Relaxed crystal structures

Na2Ta2V2O11 (R-3m), relaxed in r2SCAN+U:
{"group": "R-3m", "cell": {"a": 5.549, "c": 26.19}, "sites": [["Na", "3a", 0, 0, 0], ["Na", "3b", 0, 0, 0.5], ["Ta", "6c", 0, 0, 0.3749], ["V", "6c", 0, 0, 0.1137], ["O", "6c", 0, 0, 0.1751], ["O", "9e", 0.5, 0, 0], ["O", "18h", 0.1685, 0.8315, 0.0886]]}

NaBaVO4 (P3), relaxed in r2SCAN+U:
{"group": "P3", "cell": {"a": 5.732, "c": 7.484}, "sites": [["Na", "1a", 0, 0, 0], ["Ba", "1a", 0, 0, 0.5172], ["Na", "1b", "1/3", "2/3", 0.8223], ["Ba", "1c", "2/3", "1/3", 0.154], ["V", "1b", "1/3", "2/3", 0.2988], ["V", "1c", "2/3", "1/3", 0.7241], ["O", "1b", "1/3", "2/3", 0.5231], ["O", "1c", "2/3", "1/3", 0.4964], ["O", "3d", 0.1606, 0.8173, 0.2178], ["O", "3d", 0.8991, 0.2583, 0.8094]]}

NaBaVO4 (P3), relaxed in r2SCANh:
{"group": "P3", "cell": {"a": 5.72, "c": 7.468}, "sites": [["Na", "1a", 0, 0, 0], ["Ba", "1a", 0, 0, 0.5172], ["Na", "1b", "1/3", "2/3", 0.8216], ["Ba", "1c", "2/3", "1/3", 0.154], ["V", "1b", "1/3", "2/3", 0.2985], ["V", "1c", "2/3", "1/3", 0.7241], ["O", "1b", "1/3", "2/3", 0.5222], ["O", "1c", "2/3", "1/3", 0.4971], ["O", "3d", 0.1618, 0.8176, 0.2177], ["O", "3d", 0.8981, 0.258, 0.8091]]}

Na8V15O27 (Cm), relaxed in r2SCAN+U:
{"group": "Cm", "cell": {"a": 10.339, "b": 5.885, "c": 18.329, "beta": 100.83}, "sites": [["Na", "2a", 0, 0, 0], ["Na", "2a", 0.1013, 0, 0.6812], ["Na", "2a", 0.3277, 0, 0.3812], ["Na", "2a", 0.5997, 0, 0.6806], ["Na", "4b", 0.079, 0.2495, 0.381], ["Na", "4b", 0.3511, 0.2522, 0.6809], ["V", "2a", 0.1095, 0, 0.22], ["V", "2a", 0.2154, 0, 0.5333], ["V", "2a", 0.3617, 0, 0.9611], ["V", "2a", 0.4021, 0, 0.099], ["V", "2a", 0.4892, 0, 0.8304], ["V", "2a", 0.615, 0, 0.2327], ["V", "2a", 0.716, 0, 0.53], ["V", "2a", 0.7205, 0, 0.054], ["V", "2a", 0.9859, 0, 0.8324], ["V", "4b", 0.2348, 0.2544, 0.8302], ["V", "4b", 0.3608, 0.2558, 0.2322], ["V", "4b", 0.4647, 0.2513, 0.5307], ["O", "2a", 0.0289, 0, 0.4734], ["O", "2a", 0.184, 0, 0.8928], ["O", "2a", 0.2699, 0, 0.1708], ["O", "2a", 0.2992, 0, 0.7705], ["O", "2a", 0.4054, 0, 0.5929], ["O", "2a", 0.4628, 0, 0.2923], ["O", "2a", 0.5243, 0, 0.4711], ["O", "2a", 0.535, 0, 0.0312], ["O", "2a", 0.672, 0, 0.8854], ["O", "2a", 0.7558, 0, 0.1645], ["O", "2a", 0.7961, 0, 0.7686], ["O", "2a", 0.9063, 0, 0.5925], ["O", "2a", 0.9675, 0, 0.2846], ["O", "4b", 0.002, 0.2653, 0.1691], ["O", "4b", 0.0443, 0.2429, 0.7697], ["O", "4b", 0.1563, 0.2514, 0.5929], ["O", "4b", 0.2107, 0.2418, 0.2849], ["O", "4b", 0.2728, 0.2453, 0.4737], ["O", "4b", 0.3107, 0.2359, 0.0327], ["O", "4b", 0.4229, 0.2429, 0.8929]]}

NaBaVO4 (P3), relaxed in r2SCAN+U:
{"group": "P3", "cell": {"a": 11.562, "c": 7.469}, "sites": [["Na", "1a", 0, 0, 0], ["Na", "3d", 0.4988, -0.0081, -0.0092], ["Ba", "1a", 0, 0, 0.5159], ["Ba", "3d", 0.506, -0.0205, 0.4946], ["Ba", "1c", "2/3", "1/3", 0.8374], ["Na", "3d", 0.189, 0.3594, 0.818], ["Na", "1b", "1/3", "2/3", 0.1681], ["Ba", "3d", 0.318, 0.1635, 0.1512], ["V", "1c", "2/3", "1/3", 0.2772], ["V", "3d", 0.1613, 0.3381, 0.2876], ["V", "1b", "1/3", "2/3", 0.7067], ["V", "3d", 0.3252, 0.1478, 0.7141], ["O", "1c", "2/3", "1/3", 0.5024], ["O", "3d", 0.1801, 0.3577, 0.5119], ["O", "1b", "1/3", "2/3", 0.4779], ["O", "3d", 0.3003, 0.1597, 0.4923], ["O", "3d", 0.0634, 0.399, 0.2077], ["O", "3d", 0.57, 0.3943, 0.1916], ["O", "3d", 0.0864, 0.9143, 0.2259], ["O", "3d", 0.5837, 0.8991, 0.1885], ["O", "3d", 0.4427, 0.1024, 0.7601], ["O", "3d", 0.9638, 0.1429, 0.8178], ["O", "3d", 0.4059, 0.5797, 0.7874], ["O", "3d", 0.9159, 0.6152, 0.815]]}

NaBaVO4 (P1), relaxed in r2SCAN+U:
{"group": "P1", "cell": {"a": 11.599, "b": 11.537, "c": 7.461, "alpha": 90.43, "beta": 89.51, "gamma": 119.51}, "sites": [["Na", "1a", 0, 0, 0], ["Na", "1a", 0.5022, 0.9891, 0.988], ["Na", "1a", 0.0013, 0.4995, 0.9873], ["Na", "1a", 0.4933, 0.4998, 0.9858], ["Na", "1a", 0.1922, 0.3515, 0.8159], ["Na", "1a", 0.6396, 0.8251, 0.8153], ["Na", "1a", 0.172, 0.8132, 0.8172], ["Na", "1a", 0.2952, 0.6376, 0.1622], ["Ba", "1a", 0.0033, -0.0004, 0.5145], ["Ba", "1a", 0.4909, 0.9602, 0.4841], ["Ba", "1a", 0.0269, 0.5313, 0.4961], ["Ba", "1a", 0.4787, 0.4922, 0.4929], ["Ba", "1a", 0.6644, 0.3333, 0.8187], ["Ba", "1a", 0.3175, 0.1602, 0.1429], ["Ba", "1a", 0.835, 0.153, 0.1617], ["Ba", "1a", 0.8471, 0.679, 0.1509], ["V", "1a", 0.6612, 0.3307, 0.2718], ["V", "1a", 0.1639, 0.3351, 0.2875], ["V", "1a", 0.6622, 0.8176, 0.2842], ["V", "1a", 0.1756, 0.8363, 0.2806], ["V", "1a", 0.3304, 0.6613, 0.7084], ["V", "1a", 0.3257, 0.1442, 0.7058], ["V", "1a", 0.8539, 0.1771, 0.7176], ["V", "1a", 0.8254, 0.6777, 0.7135], ["O", "1a", 0.6417, 0.3628, 0.488], ["O", "1a", 0.1773, 0.3519, 0.5121], ["O", "1a", 0.6317, 0.811, 0.5073], ["O", "1a", 0.183, 0.8236, 0.5059], ["O", "1a", 0.3237, 0.6608, 0.4789], ["O", "1a", 0.2962, 0.1495, 0.4845], ["O", "1a", 0.843, 0.1264, 0.501], ["O", "1a", 0.8663, 0.7014, 0.4923], ["O", "1a", 0.0752, 0.4057, 0.2048], ["O", "1a", 0.6071, 0.6595, 0.2029], ["O", "1a", 0.3312, 0.9286, 0.1921], ["O", "1a", 0.573, 0.3809, 0.1416], ["O", "1a", 0.6037, 0.1654, 0.2271], ["O", "1a", 0.8232, 0.4163, 0.2003], ["O", "1a", 0.0858, 0.9118, 0.2196], ["O", "1a", 0.0857, 0.1699, 0.2238], ["O", "1a", 0.8288, 0.9081, 0.2319], ["O", "1a", 0.5895, 0.8969, 0.1814], ["O", "1a", 0.0975, 0.6798, 0.1882], ["O", "1a", 0.319, 0.4081, 0.192], ["O", "1a", 0.4438, 0.0994, 0.7515], ["O", "1a", 0.8935, 0.3412, 0.7399], ["O", "1a", 0.6626, 0.5665, 0.7596], ["O", "1a", 0.9676, 0.1518, 0.8303], ["O", "1a", 0.8625, 0.8256, 0.815], ["O", "1a", 0.1821, 0.0366, 0.8162], ["O", "1a", 0.3983, 0.569, 0.7835], ["O", "1a", 0.4225, 0.8207, 0.7858], ["O", "1a", 0.1741, 0.5966, 0.7963], ["O", "1a", 0.9142, 0.6135, 0.8161], ["O", "1a", 0.3847, 0.2988, 0.8011], ["O", "1a", 0.704, 0.0897, 0.825]]}

NaSrVO4 (P3), relaxed in r2SCAN+U:
{"group": "P3", "cell": {"a": 11.316, "c": 7.18}, "sites": [["Na", "1a", 0, 0, 0], ["Na", "3d", 0.5021, 0.9997, 0.9975], ["Sr", "1a", 0, 0, 0.5115], ["Sr", "3d", 0.5187, 0.9798, 0.5004], ["Sr", "1c", "2/3", "1/3", 0.8347], ["Na", "3d", 0.1961, 0.3672, 0.8414], ["Na", "1b", "1/3", "2/3", 0.146], ["Sr", "3d", 0.2991, 0.1604, 0.1573], ["V", "1c", "2/3", "1/3", 0.2774], ["V", "3d", 0.1528, 0.3397, 0.2996], ["V", "1b", "1/3", "2/3", 0.6979], ["V", "3d", 0.325, 0.1436, 0.7156], ["O", "1c", "2/3", "1/3", 0.5095], ["O", "3d", 0.1914, 0.3627, 0.5271], ["O", "1b", "1/3", "2/3", 0.4617], ["O", "3d", 0.282, 0.1556, 0.493], ["O", "3d", 0.0362, 0.3882, 0.2384], ["O", "3d", 0.5354, 0.3521, 0.1908], ["O", "3d", 0.0885, 0.9186, 0.2368], ["O", "3d", 0.5757, 0.8782, 0.1775], ["O", "3d", 0.4557, 0.1087, 0.7401], ["O", "3d", 0.974, 0.1581, 0.8368], ["O", "3d", 0.4167, 0.5871, 0.7845], ["O", "3d", 0.9158, 0.6191, 0.8248]]}

NaBaVO4 (P21/c), relaxed in r2SCAN+U:
{"group": "P2_1/n", "cell": {"a": 5.711, "b": 8.026, "c": 9.935, "beta": 91.01}, "sites": [["Na", "4e", 0.2598, 0.2721, 0.5815], ["Ba", "4e", 0.2515, 1.0039, 0.2903], ["V", "4e", 0.2454, 0.7723, 0.5817], ["O", "4e", 0.2636, -0.0166, 0.5708], ["O", "4e", 0.0544, 0.7305, 0.7089], ["O", "4e", 0.5221, 0.6981, 0.6159], ["O", "4e", 0.1442, 0.7023, 0.4279]]}

NaBaVO4 (P-1), relaxed in r2SCAN+U:
{"group": "P-1", "cell": {"a": 11.659, "b": 5.817, "c": 7.443, "alpha": 89.36, "beta": 90.87, "gamma": 120.77}, "sites": [["Na", "1a", 0, 0, 0], ["Na", "1d", 0.5, 0, 0], ["Ba", "1b", 0, 0, 0.5], ["Ba", "1f", 0.5, 0, 0.5], ["Na", "2i", 0.1341, 0.6778, 0.8199], ["Ba", "2i", 0.674, 0.6675, 0.8525], ["V", "2i", 0.164, 0.6683, 0.2934], ["V", "2i", 0.6648, 0.673, 0.2868], ["O", "2i", 0.1657, 0.6671, 0.5205], ["O", "2i", 0.676, 0.6624, 0.5141], ["O", "2i", 0.0812, 0.8204, 0.2107], ["O", "2i", 0.0908, 0.3488, 0.21], ["O", "2i", 0.3237, 0.8429, 0.211], ["O", "2i", 0.569, 0.8039, 0.2173], ["O", "2i", 0.583, 0.3591, 0.1953], ["O", "2i", 0.8178, 0.8585, 0.1889]]}
